LaAg5 (F-43m)

The starting structure is a guess, made by putting other elements into a known structure and scaling its cell.

We optimised the atoms and lattice with plane-wave r2SCAN in our DFT code, keeping the symmetry. For comparison we relaxed it with PBEsol (our DFT code).

Computing times, on virtual CPUs of a shared AMD EPYC server
Method | k-points | One run
r2SCAN (our DFT code) | 8×8×8 | 39 s on 1 CPU
PBEsol (our DFT code) | 8×8×8 | 26 s on 1 CPU
SCAN (GPAW) | 8×8×8 | not given
mBEEF (VASP) | 8×8×8 | not given
HSE06 (our DFT code) | 7×7×7 | 54 s on 6 CPUs
HISS+SOC (our DFT code) | 7×7×7 | 2.4 min on 16 CPUs
One run is the wall time to compute the 6-atom cell from scratch, at fixed geometry with those k-points, plus any analysis of its bands, orbitals and charges, which differs between methods.

The plasma energy is the unscreened one, from the bands' slopes on the Fermi surface, which was sampled on a fine grid of its own, and not on the k-mesh. It is not the plasmon's energy, which is shifted by transitions between bands. Among metals that have been measured, Drude fits to optical data mostly come within 10% of such values for simple and noble metals. They are up to about 40% lower for transition metals and their compounds, and lower still for strongly correlated ones. The resistivity is only the part that phonons cause in a perfect, ordered crystal, by the Boltzmann equation with harmonic phonons and no thermal expansion. In tests, half of 74 compounds measured 1.1 to 2 times r2SCAN's value, or 1.2 to 2.1 times PBEsol's, in part from their defects. A quarter measured more, carbides often several times as much, and a few about a third less than was computed.

The crystal is cubic (F-43m). Its primitive cell in POSCAR format:
LaAg5
1.0
0 3.945 3.945
3.945 0 3.945
3.945 3.945 0
Ag La
5 1
Direct
0.75 0.75 0.75
0.376 0.8719 0.376
0.376 0.376 0.8719
0.376 0.376 0.376
0.8719 0.376 0.376
0 0 0

Property | Method and value
Formation energy (eV/atom) | r2SCAN gives −0.188, PBEsol gives −0.194
Volume per atom (Å³) | r2SCAN gives 20.47, PBEsol gives 19.69
Resistivity from phonons at 300 K (mean over directions), in μΩ cm | r2SCAN gives 39.6, PBEsol gives 36.4
Drude plasma energy (mean over directions), in eV | r2SCAN gives 2.72, PBEsol gives 2.94

It has no band gap in r2SCAN, and the states at the Fermi level are mainly La d and Ag s. It has none in HSE06 or HISS+SOC either. With a finer grid through the Fermi surface, r2SCAN gives a Drude plasma energy (mean over directions) of 2.65 eV.

At 0 K, r2SCAN finds no imaginary vibration in a supercell of 48 atoms.